Relaxed point defects in SiGa2S2 (P-3m1)

Each is one defect in a periodic cell, named by the atoms that it adds and removes. Nearby atoms may have rearranged, and its site needn't be the most stable one. Unless it was free, the lattice is the bulk crystal's, which may come from another functional.

S in place of one Si atom (Ga72S73Si35, charge +1, atomic moments summing to 0.5 μB), loosely relaxed in r2SCAN+rVV10:
180
Lattice="10.9819 0 0 5.491 9.5106 0 0 0 36.9355" pbc="T T T"
Si 1.855 3.2 1.102
Si 9.144 3.184 1.122
Si 5.488 9.455 1.068
Si 3.66 0.011 1.157
Si 7.313 0.007 1.161
Si 5.499 3.18 1.184
Si 3.66 6.336 1.187
Si 7.326 6.328 1.186
Si 10.979 6.366 1.163
S 11 2.077 1.857
Si 3.64 2.111 2.061
Si 7.346 2.106 2.073
Si 5.49 5.29 2.066
Si 9.187 5.281 2.082
Si 12.774 5.29 2.079
Si 7.325 8.48 2.052
Si 10.974 8.475 2.05
Si 14.629 8.486 2.062
Ga 10.969 8.494 4.441
Ga 3.629 2.149 4.458
Ga 7.323 2.134 4.472
Ga 5.477 5.315 4.455
Ga 9.156 5.325 4.484
Ga 12.793 5.322 4.482
Ga 7.296 8.502 4.452
Ga 14.639 8.499 4.463
Ga 10.94 2.226 4.65
S 1.828 1.078 5.51
S 5.47 1.094 5.457
S 3.649 4.255 5.474
S 7.316 4.254 5.464
S 5.483 7.428 5.469
S 9.133 7.449 5.459
S 12.806 7.444 5.461
S 9.107 1.056 5.551
S 10.977 4.369 5.61
S 3.655 0.017 8.588
S 7.313 0.02 8.59
S 10.975 0.015 8.589
S 5.484 3.19 8.581
S 9.143 3.189 8.594
S 12.808 3.19 8.598
S 7.314 6.357 8.583
S 10.977 6.365 8.595
S 14.636 6.359 8.586
Ga 1.823 1.071 9.633
Ga 5.482 1.08 9.631
Ga 9.144 1.074 9.634
Ga 7.308 4.25 9.632
Ga 3.661 4.251 9.633
Ga 10.971 4.253 9.634
Ga 5.484 7.413 9.632
Ga 9.14 7.416 9.633
Ga 12.809 7.421 9.635
Ga 1.842 1.053 12.068
Ga 5.499 1.051 12.066
Ga 9.157 1.054 12.067
Ga 3.667 4.225 12.067
Ga 7.333 4.226 12.066
Ga 10.986 4.228 12.066
Ga 5.502 7.39 12.068
Ga 9.16 7.393 12.068
Ga 12.817 7.393 12.069
S 3.671 2.112 13.095
S 7.326 2.114 13.094
S 10.988 2.113 13.089
S 5.499 5.278 13.095
S 9.158 5.284 13.1
S 12.815 5.282 13.096
S 7.328 8.453 13.096
S 10.987 8.453 13.097
S 14.65 8.453 13.091
S 1.833 1.054 16.218
S 5.495 1.052 16.215
S 9.155 1.053 16.213
S 3.664 4.223 16.216
S 7.325 4.222 16.218
S 10.985 4.223 16.217
S 5.494 7.394 16.22
S 9.156 7.394 16.224
S 12.815 7.394 16.218
Ga 1.836 3.164 17.253
Ga 5.495 3.162 17.251
Ga 9.157 3.161 17.252
Ga 3.665 6.332 17.253
Ga 7.325 6.332 17.254
Ga 10.99 6.331 17.255
Ga 5.494 9.506 17.253
Ga 9.157 9.507 17.254
Ga 12.819 9.505 17.252
Ga 3.654 0.007 19.685
Ga 7.316 0.005 19.684
Ga 10.979 0.007 19.685
Ga 5.484 3.182 19.683
Ga 9.148 3.182 19.684
Ga 12.807 3.181 19.685
Ga 7.316 6.35 19.686
Ga 10.977 6.348 19.687
Ga 14.636 6.348 19.685
S 3.658 2.119 20.716
S 7.317 2.119 20.712
S 10.979 2.119 20.716
S 5.487 5.29 20.72
S 9.148 5.291 20.721
S 12.809 5.29 20.721
S 7.318 8.458 20.723
S 10.978 8.46 20.72
S 14.64 8.459 20.719
S 5.486 1.061 23.842
S 9.143 1.06 23.844
S 3.656 4.231 23.845
S 7.314 4.23 23.84
S 10.973 4.237 23.842
S 9.147 7.4 23.846
S 12.8 7.402 23.844
S 1.823 1.061 23.85
S 5.483 7.402 23.851
Ga 3.657 2.12 24.874
Ga 7.313 2.121 24.874
Ga 10.97 2.125 24.871
Ga 5.485 5.287 24.876
Ga 9.139 5.288 24.874
Ga 12.805 5.29 24.873
Ga 7.315 8.46 24.874
Ga 10.974 8.464 24.877
Ga 14.628 8.461 24.875
Ga 3.665 2.095 27.31
Ga 7.331 2.098 27.311
Ga 10.988 2.098 27.307
Ga 5.5 5.266 27.31
Ga 9.162 5.265 27.31
Ga 12.814 5.266 27.309
Ga 7.327 8.441 27.309
Ga 10.989 8.436 27.313
Ga 14.649 8.443 27.31
S 5.495 3.155 28.35
S 3.664 6.327 28.346
S 7.329 6.327 28.348
S 1.834 3.156 28.351
S 9.159 3.156 28.355
S 10.988 6.325 28.359
S 5.496 9.5 28.355
S 9.157 9.496 28.354
S 12.817 9.498 28.356
S 3.673 2.103 31.463
S 7.323 2.101 31.469
S 10.991 2.102 31.461
S 5.502 5.26 31.481
S 9.155 5.274 31.471
S 12.829 5.272 31.467
S 7.326 8.432 31.468
S 10.994 8.435 31.471
S 14.653 8.431 31.468
Ga 1.846 1.037 32.462
Ga 5.497 1.035 32.484
Ga 9.159 1.037 32.461
Ga 3.671 4.205 32.497
Ga 7.336 4.206 32.501
Ga 10.994 4.217 32.464
Ga 5.502 7.37 32.49
Ga 9.162 7.384 32.488
Ga 12.825 7.378 32.491
Si 1.849 1.042 34.855
Si 9.144 1.04 34.854
Si 5.497 1.051 34.879
Si 3.681 4.22 34.897
Si 7.326 4.217 34.903
Si 10.988 4.24 34.857
Si 5.499 7.358 34.887
Si 9.156 7.391 34.883
Si 12.821 7.39 34.886
Si 9.177 3.154 35.722
Si 12.805 3.161 35.707
Si 5.494 9.499 35.681
Si 9.159 9.507 35.748
Si 5.5 3.156 35.773
Si 3.657 6.333 35.772
Si 7.337 6.331 35.772
Si 10.986 6.343 35.752
Si 12.813 9.506 35.75
